Relaxed surfaces of TaSbSr2Ga2O10 (P2/c)

Miller indices refer to the conventional cell with roughly a = 6.9 Å, b = 9.2 Å, c = 7.4 Å, beta = 114.0°. A slab's termination, or an adsorbate's site, needn't be the most stable one. Unless it was free, the lattice is the bulk crystal's, which may come from another functional.

A (100) slab (8 Ga, 40 O, 4 Sb, 8 Sr and 4 Ta atoms), relaxed in r2SCAN with the first 28 atoms held:
64
Lattice="7.4337 0 0 0 9.257 0 0 0 27.3481" pbc="T T F"
O 1.864 2.778 11.478
O 5.581 6.479 11.478
Sr 4.174 1.538 12.094
Ga 0.457 1.758 12.094
O 4.174 3.995 12.094
Sb 2.316 4.628 12.094
Sb 6.032 4.628 12.094
O 0.457 5.262 12.094
Ga 4.174 7.499 12.094
Sr 0.457 7.719 12.094
O 6.484 2.778 12.709
O 2.767 6.479 12.709
O 1.108 0.579 13.353
O 4.825 8.678 13.353
O 2.076 4.09 13.995
O 5.793 5.167 13.995
O 4.147 1.849 14.628
O 0.43 7.408 14.628
Ta 0.914 0 15.241
Ta 4.631 0 15.241
O 6.489 0.588 15.241
Ga 2.773 2.909 15.241
Sr 6.489 3.06 15.241
Sr 2.773 6.197 15.241
Ga 6.489 6.348 15.241
O 2.773 8.668 15.241
O 1.398 1.849 15.854
O 5.115 7.408 15.854
O 4.486 4.022 7.959
O 0.769 5.235 7.959
O 7.022 1.935 8.417
O 3.305 7.322 8.417
O 1.874 0.525 8.588
Sr 2.116 3.297 8.609
Sr 5.832 5.96 8.609
O 5.591 8.732 8.588
Ga 5.496 2.932 8.926
Ga 1.779 6.325 8.926
Ta 7.324 0.183 9.084
Ta 3.607 9.074 9.084
O 4.269 1.609 9.507
O 0.552 7.648 9.507
O 6.252 4.032 10.246
O 2.535 5.225 10.246
O 7.103 0.58 10.89
O 3.386 8.677 10.89
O 3.595 4.069 16.422
O 7.312 5.188 16.422
O 4.481 0.662 17.082
O 0.765 8.595 17.082
O 6.464 3.004 17.855
O 2.747 6.253 17.855
Sb 3.285 4.444 18.271
Sb 7.002 4.813 18.271
Ga 5.169 1.73 18.461
Ga 1.452 7.527 18.461
Sr 1.129 1.322 18.678
O 1.359 4.012 18.725
O 5.076 5.245 18.725
Sr 4.845 7.935 18.678
O 3.659 2.722 19.016
O 7.376 6.535 19.016
O 6.202 0.614 19.371
O 2.485 8.643 19.371

A (110) slab (8 Ga, 40 O, 4 Sb, 8 Sr and 4 Ta atoms), relaxed in r2SCAN with the first 26 atoms held:
64
Lattice="7.4337 0 0 2.8027 11.1944 0 0 0 24.3776" pbc="T T F"
O 3.26 6.121 9.942
O 6.95 1.873 10.119
O 8.384 7.473 10.118
O 6.326 9.655 10.822
O 4.879 4.083 10.856
O 4.201 1.184 11.132
O 5.57 6.781 11.135
Ga 5.575 2.406 11.222
Ga 6.977 7.971 11.2
Sr 1.858 2.53 11.307
Sr 3.26 8.153 11.324
O 8.595 4.973 11.461
O 10.042 10.612 11.472
O 6.272 2.682 12.917
O 7.628 8.238 12.905
Sr 5.575 5.125 13.071
Sr 6.977 10.696 13.054
O 1.864 0.874 13.242
Ga 1.858 5.249 13.156
O 3.233 6.47 13.245
Ga 3.26 10.878 13.177
O 2.555 3.572 13.522
O 3.911 9.195 13.556
O 6.484 0.182 14.26
O 7.917 5.781 14.258
O 4.174 1.534 14.435
O 8.886 6.192 7.748
O 7.505 0.704 7.764
Sr 6.967 3.002 7.908
Sr 8.417 8.514 7.904
O 4.759 4.407 8.029
O 6.208 9.945 8.002
O 4.121 1.574 8.364
O 5.543 7.136 8.365
Ga 3.503 3.225 8.467
Ga 4.933 8.795 8.457
O 1.869 3.645 9.034
O 3.304 9.268 8.964
O 8.419 10.584 9.294
O 6.964 4.948 9.352
Ta 0.024 0.059 9.478
Sb 8.813 5.614 9.547
Ta 6.61 11.191 9.547
Sb 5.144 5.62 9.574
O 1.928 0.443 9.826
O 5.506 7.212 14.552
Sb 2.29 2.035 14.804
Sb 6.054 2.041 14.831
Ta 3.626 7.658 14.831
Ta 7.41 7.596 14.9
O 7.904 2.706 15.025
O 9.251 8.265 15.084
O 5.564 4.01 15.344
O 6.932 9.582 15.413
Ga 3.931 4.43 15.911
Ga 5.304 10.054 15.921
O 1.891 0.519 16.012
O 3.313 6.08 16.013
O 2.675 3.248 16.348
O 4.029 8.904 16.376
Sr 7.9 4.653 16.469
Sr 9.254 10.336 16.474
O 5.981 1.463 16.629
O 7.363 6.95 16.614

A (10-2) slab (12 Ga, 60 O, 6 Sb, 12 Sr and 6 Ta atoms), relaxed in r2SCAN with the first 32 atoms held:
96
Lattice="9.257 0 0 0 12.7215 0 0 0 25.5694" pbc="T T F"
O 5.167 5.294 11.378
O 4.09 11.655 11.378
O 6.479 2.774 11.53
O 2.778 9.134 11.53
Ga 2.909 0.267 11.889
Sr 6.197 0.267 11.889
O 8.668 0.267 11.889
Sb 4.628 3.447 11.889
O 0.588 6.628 11.889
Sr 3.06 6.628 11.889
Ga 6.348 6.628 11.889
Sb 4.628 9.808 11.889
O 2.778 4.121 12.247
O 6.479 10.482 12.247
O 4.09 1.6 12.399
O 5.167 7.961 12.399
O 0.579 2.374 13.264
O 7.408 6.219 13.337
O 8.678 8.735 13.264
O 1.849 12.58 13.337
Ta 0 0.534 13.728
Ga 1.758 3.715 13.728
O 5.262 3.715 13.728
Sr 7.719 3.715 13.728
Ta 0 6.895 13.728
Sr 1.538 10.075 13.728
O 3.995 10.075 13.728
Ga 7.499 10.075 13.728
O 7.408 1.21 14.118
O 1.849 7.571 14.118
O 0.579 5.055 14.191
O 8.678 11.416 14.191
O 3.549 2.037 7.222
O 5.708 8.398 7.222
O 4.272 4.767 7.753
O 4.985 11.128 7.753
Sr 6.372 6.204 8.059
Sr 2.885 12.565 8.059
O 8.693 6.016 8.186
O 0.564 12.376 8.186
Sb 4.736 2.87 8.364
Sb 4.521 9.23 8.364
O 6.5 3.606 8.538
O 2.757 9.967 8.538
Ga 3.185 5.838 8.659
Ga 6.072 12.198 8.659
O 5.366 1.069 9.075
O 3.891 7.429 9.075
O 8.661 1.77 9.647
O 0.596 8.131 9.647
O 1.811 5.46 9.684
O 7.446 11.821 9.684
Ta 9.194 6.29 9.904
Ta 0.063 12.65 9.904
Ga 7.509 3.13 10.027
O 3.876 3.207 10.049
Ga 1.748 9.491 10.027
O 5.381 9.568 10.049
O 1.907 0.647 10.375
Sr 1.388 3.092 10.445
O 7.35 7.008 10.375
Sr 7.869 9.453 10.445
O 8.623 4.482 10.586
O 0.634 10.843 10.586
O 4.131 5.834 14.972
O 5.126 12.194 14.972
O 2.753 3.296 15.221
O 6.504 9.657 15.221
Ga 6.357 0.733 15.601
Sr 3.114 0.83 15.63
O 0.606 0.869 15.597
Sb 4.639 3.986 15.606
Ga 2.9 7.093 15.601
Sr 6.143 7.191 15.63
O 8.65 7.23 15.597
Sb 4.618 10.347 15.606
O 6.652 4.634 15.925
O 2.605 10.994 15.925
O 5.195 2.117 15.981
O 4.062 8.478 15.981
O 7.489 0.215 16.948
O 1.768 6.576 16.948
Ga 7.691 4.261 17.317
Ga 1.565 10.622 17.317
Ta 0.078 0.958 17.361
O 4.217 4.369 17.399
Ta 9.179 7.319 17.361
O 5.039 10.73 17.399
O 8.521 2.725 17.62
Sr 1.894 4.12 17.599
O 0.736 9.086 17.62
Sr 7.363 10.481 17.599
O 1.737 1.618 17.845
O 7.52 7.979 17.845
O 8.814 5.484 18.022
O 0.443 11.845 18.022

A (11-2) slab (16 Ga, 80 O, 8 Sb, 16 Sr and 8 Ta atoms), relaxed in r2SCAN with the first 56 atoms held:
128
Lattice="11.5399 0 0 -5.1168 10.9809 0 0 0 28.6386" pbc="T T F"
O 4.628 4.045 11.937
Sr 1.1 0.285 12.031
Sr 6.895 0.27 12.042
O -1.193 4.067 11.966
Ga 4.191 5.846 11.975
Ga -1.61 5.864 11.961
O -2.837 9.031 12.335
O 0.14 9.308 12.29
O 5.918 9.301 12.26
O 2.947 9.015 12.393
Sb 3.965 2.294 12.61
Ta 9.734 2.294 12.61
Ta 1.406 7.784 12.61
Sb 7.176 7.784 12.61
O -0.135 6.554 12.827
O 2.672 6.261 12.93
O 5.649 6.538 12.886
O 8.434 6.268 12.96
Sr 1.034 4.317 13.178
Sr 6.829 4.303 13.189
Ga -1.379 9.723 13.245
O 3.301 0.542 13.283
O 9.122 0.52 13.254
Ga 4.422 9.705 13.259
O 5.675 2.074 13.626
O -0.106 2.082 13.656
O 8.811 3.143 14.102
O 3.005 3.164 14.086
O 1.427 8.082 14.537
O 7.233 8.061 14.553
O -1.196 9.142 14.983
O 4.563 9.151 15.012
Ga 0.077 1.502 15.394
Ga 5.816 1.52 15.379
Sr 3.409 6.922 15.449
O -4.603 10.683 15.355
O 1.116 10.704 15.384
Sr -2.336 6.908 15.461
O 1.804 4.957 15.678
O 7.565 4.964 15.709
O -1.167 4.671 15.812
O 4.589 4.687 15.753
Sb 3.062 3.441 16.028
Ta 8.832 3.441 16.028
Ta 0.503 8.931 16.028
Sb 6.273 8.931 16.028
O 7.291 2.21 16.245
O 10.098 1.917 16.348
O 1.535 2.194 16.304
O 4.32 1.924 16.379
Sr -2.403 10.94 16.608
Sr 3.343 10.955 16.596
Ga 0.308 5.361 16.678
Ga 6.047 5.379 16.663
O -0.109 7.158 16.673
O 5.61 7.179 16.702
O 3.163 5.652 7.688
O 8.772 5.401 7.855
O 0.631 6.883 8.248
O 6.399 6.971 8.3
Sr -0.592 4.84 8.441
Sr 5.241 4.893 8.476
O -2.616 8.344 8.54
O 2.999 8.436 8.566
Ga 2.704 10.146 8.665
O 4.313 10.938 8.667
O 0.662 2.414 8.776
O 6.409 2.482 8.787
O 3.712 2.732 8.827
Ga -3.061 10.011 8.791
O -1.437 10.868 8.854
O 9.476 2.701 8.959
Ta 2.296 6.522 9.021
Ta 10.727 1.318 9.235
Sb 8.051 6.541 9.168
Sb 4.946 1.32 9.253
O -4.576 10.714 9.362
O 1.169 10.771 9.354
Ga 2.145 3.136 9.736
Sr -0.409 8.49 9.696
Sr 5.245 8.496 9.683
Ga 7.886 3.214 9.773
O 1.591 4.836 9.898
O 7.312 4.878 10.17
O -1.734 6.411 10.223
O 4.045 6.371 10.229
O 1.49 7.506 10.747
O 7.24 7.59 10.69
O 4.901 1.306 11.148
O 10.681 1.341 11.064
O 8.115 2.38 11.448
O 2.302 2.419 11.469
O -3.604 8.806 17.169
O 2.123 8.844 17.19
O 5.336 9.919 17.49
O -0.443 9.884 17.575
O 2.998 3.635 17.949
O 8.748 3.719 17.892
O 0.432 4.814 18.416
O 6.193 4.854 18.41
O 2.926 6.347 18.468
O -2.893 6.389 18.741
Sr -0.893 2.735 18.943
Ga 2.352 8.011 18.865
Ga -3.447 8.089 18.903
Sr 4.993 2.729 18.955
O 3.274 0.511 19.276
O 9.069 0.454 19.284
Ta -0.489 9.907 19.404
Sb 5.292 9.905 19.386
Sb 2.187 4.684 19.471
Ta 7.942 4.703 19.618
O 0.762 8.524 19.68
O 0.135 0.357 19.784
Ga 1.759 1.214 19.847
O 6.526 8.493 19.811
O 3.829 8.742 19.852
O -1.964 8.811 19.863
O 5.925 0.287 19.971
Ga 7.533 1.079 19.974
O 7.239 2.789 20.072
O 1.314 2.881 20.098
Sr 4.997 6.332 20.163
Sr -0.71 6.385 20.198
O 3.839 4.254 20.339
O -1.933 4.342 20.39
O 1.466 5.824 20.783
O 7.075 5.573 20.951
